Relaxed structures: amorphous Ti36Al34Hf30 oxide

A learned potential made each cell by melting and quenching, and DFT then relaxed it at 0 K.

A cell of the glass, with its volume free (Al12Hf11O66Ti13), relaxed in r2SCAN+rVV10:
102
Lattice="10.519 0 0 0 10.519 0 0 0 10.519" pbc="T T T"
O 9.141 7.125 0.016
O 1.871 0.53 0.21
Ti 7.289 0.938 0.246
O 2.957 8.825 0.21
O 7.605 9.622 0.273
Hf 5.66 6.759 0.412
Hf 4.247 10.397 0.502
Ti 1.036 2.149 0.551
O 4.756 3.146 0.618
O 9.955 3.243 0.678
O 3.774 6.086 0.845
O 6.644 5.05 0.901
O 2.224 3.348 0.99
Hf 2.105 7.222 0.998
O 5.247 8.713 1.11
O 8.718 1.051 1.598
O 6.061 0.663 1.692
Al 9.089 6.899 1.832
O 7.162 7.114 1.997
O 3.611 0.979 2.104
O 0.389 7.017 2.161
O 8.979 8.818 2.243
O 0.474 1.526 2.32
Hf 6.834 9.137 2.341
Hf 9.34 3.15 2.536
O 8.919 5.183 2.529
Hf 5.014 2.498 2.591
Ti 6.855 4.966 2.811
Ti 9.491 0.005 2.897
O 7.241 3.108 2.852
O 2.676 7.832 2.871
O 5.127 4.466 3.114
O 0.69 9.695 3.318
Hf 2.06 0.859 3.416
Al 0.96 7.927 3.641
O 0.419 3.681 3.774
O 5.489 8.308 3.803
O 7.769 10.304 3.788
O 9.204 1.795 4.215
O 3.254 2.539 4.158
Al 3.68 8.362 4.223
O 5.595 1.493 4.323
Al 0.164 5.226 4.628
O 7.131 5.77 4.562
O 3.278 10.106 4.585
O 10.241 6.964 4.666
Ti 7.437 1.387 4.811
O 1.048 1.1 5.15
O 1.93 5.492 5.104
Al 2.77 3.94 5.229
Ti 5.958 7.055 5.202
O 1.919 8.145 5.2
Al 10.423 2.664 5.382
O 4.14 7.078 5.509
Al 4.407 1.901 5.61
O 9.51 4.344 5.628
O 7.204 3.053 5.809
O 4.287 3.691 6.152
Hf 1.859 9.955 6.172
O 1.459 3.352 6.286
Al 7.899 4.802 6.316
Al 9.917 7.498 6.346
O 6.55 8.341 6.314
O 10.295 9.237 6.332
O 7.888 0.628 6.393
O 3.101 1.226 6.762
Hf 2.494 6.812 6.78
O 5.498 1.224 6.91
O 6.22 5.704 6.916
O 8.556 6.491 6.869
O 10.048 1.984 7.022
Ti 7.129 2.152 7.491
O 0.545 6.695 7.493
Al 4.927 4.656 7.615
Hf 9.534 0.087 7.704
Ti 1.494 2.17 7.658
O 2.441 8.638 7.689
Ti 7.198 7.491 7.752
O 1.112 0.297 7.908
O 3.29 5.42 7.944
O 8.002 3.772 7.954
O 8.533 8.715 8.29
Ti 4.36 1.46 8.384
O 5.652 3.082 8.462
O 2.998 2.795 8.796
O 8.222 1.264 8.856
O 3.523 0.004 9.062
O 0.47 2.489 9.243
O 9.618 4.914 9.244
O 6.212 7.538 9.23
Ti 0.086 6.363 9.327
Ti 9.178 3.183 9.391
O 5.164 5.149 9.459
Ti 1.67 9.654 9.465
O 10.171 10.078 9.645
O 5.637 0.846 9.758
O 0.872 8.003 9.972
Al 8.981 8.828 10.045
Hf 3.249 4.434 10.135
Al 6.119 3.807 10.199
O 1.521 5.603 10.194
O 7.57 2.851 10.502

A cell of the glass, with its volume free (Al12Hf10O64Ti13), relaxed in r2SCAN+rVV10:
99
Lattice="10.3985 0 0 0 10.3985 0 0 0 10.3985" pbc="T T T"
O 8.189 0.218 0.044
O 7.471 2.93 0.346
O 5.924 4.73 0.325
O 1.436 6.822 0.288
O 2.619 9.194 0.275
Hf 0.606 8.762 0.563
O 3.419 5.136 0.706
O 1.408 2.347 0.753
O 4.635 2.542 0.919
Ti 10.172 3.657 1.037
O 8.742 4.992 1.038
Hf 5.264 6.358 1.395
O 4.839 9.453 1.444
O 0.109 0.027 1.613
O 9.672 7.529 1.676
O 6.582 1.241 1.785
Ti 6.1 3.289 1.813
Ti 2.285 6.02 1.769
Hf 8.593 0.695 1.994
O 0.885 4.724 2.002
O 6.946 7.175 2.033
Al 3.144 8.966 1.993
O 3.692 7.267 2.139
O 9.778 2.394 2.271
Ti 4.914 0.673 2.384
Ti 1.398 1.388 2.403
Ti 8.742 6.331 2.42
O 2.924 0.317 2.516
O 1.531 8.319 2.498
O 5.161 4.744 2.739
O 8.344 9.37 3.02
O 7.476 3.538 3.144
O 2.065 2.672 3.428
O 2.786 5.281 3.542
O 4.858 2.308 3.667
Ti 6.82 8.239 3.699
O 9.877 5.565 3.874
O 5.592 10.295 3.865
O 8.528 1.088 4.081
Al 1.225 8.942 4.093
Ti 4.097 3.958 4.206
Hf 1.068 4.303 4.229
O 7.987 6.924 4.206
O 0.636 0.25 4.261
O 5.343 7.531 4.377
Ti 8.339 2.913 4.573
Ti 9.067 9.867 4.763
O 10.23 8.235 4.93
O 2.688 8.823 4.939
O 10.296 2.791 5.004
Al 5.507 1.161 5.17
Al 9.449 6.631 5.287
O 7.532 9.103 5.398
O 5.301 4.794 5.473
O 6.927 2.149 5.568
O 2.709 3.958 5.593
Al 4.943 6.525 5.73
Ti 0.738 1.299 6.046
O 8.197 4.146 5.977
O 0.636 5.311 6.134
O 4.611 2.257 6.331
O 3.328 6.637 6.408
O 5.457 10.316 6.538
O 9.739 0.189 6.556
O 2.242 0.494 6.782
Al 2.341 5.218 6.77
Al 6.53 8.965 6.829
O 8.823 6.489 6.896
Hf 2.59 8.582 6.871
Hf 6.286 3.561 6.954
O 5.784 7.372 7.06
O 0.478 2.591 7.442
Hf 9.582 4.368 7.508
Hf 4.181 0.961 7.858
O 1.323 7.574 7.894
O 7.759 8.784 8.05
O 5.081 5.004 8.216
O 7.679 1.284 8.257
O 3.776 9.3 8.266
O 7.757 4.059 8.364
O 2.287 4.944 8.532
Al 8.751 7.194 8.531
Hf 9.042 10.244 8.591
O 5.493 2.554 8.678
Al 5.778 6.583 8.655
O 2.941 2.264 8.938
O 9.943 5.771 8.942
Al 1.214 6.281 9.057
O 0.511 0.389 9.3
Ti 1.094 2.073 9.265
O 7.381 6.393 9.374
O 9.718 8.424 9.449
O 5.298 0.223 9.558
O 10.086 3.318 9.612
Hf 4.098 3.833 9.658
Ti 6.762 1.418 9.81
Al 7.621 4.671 10.027
O 4.945 7.436 9.961
Al 4.317 9.15 10.003
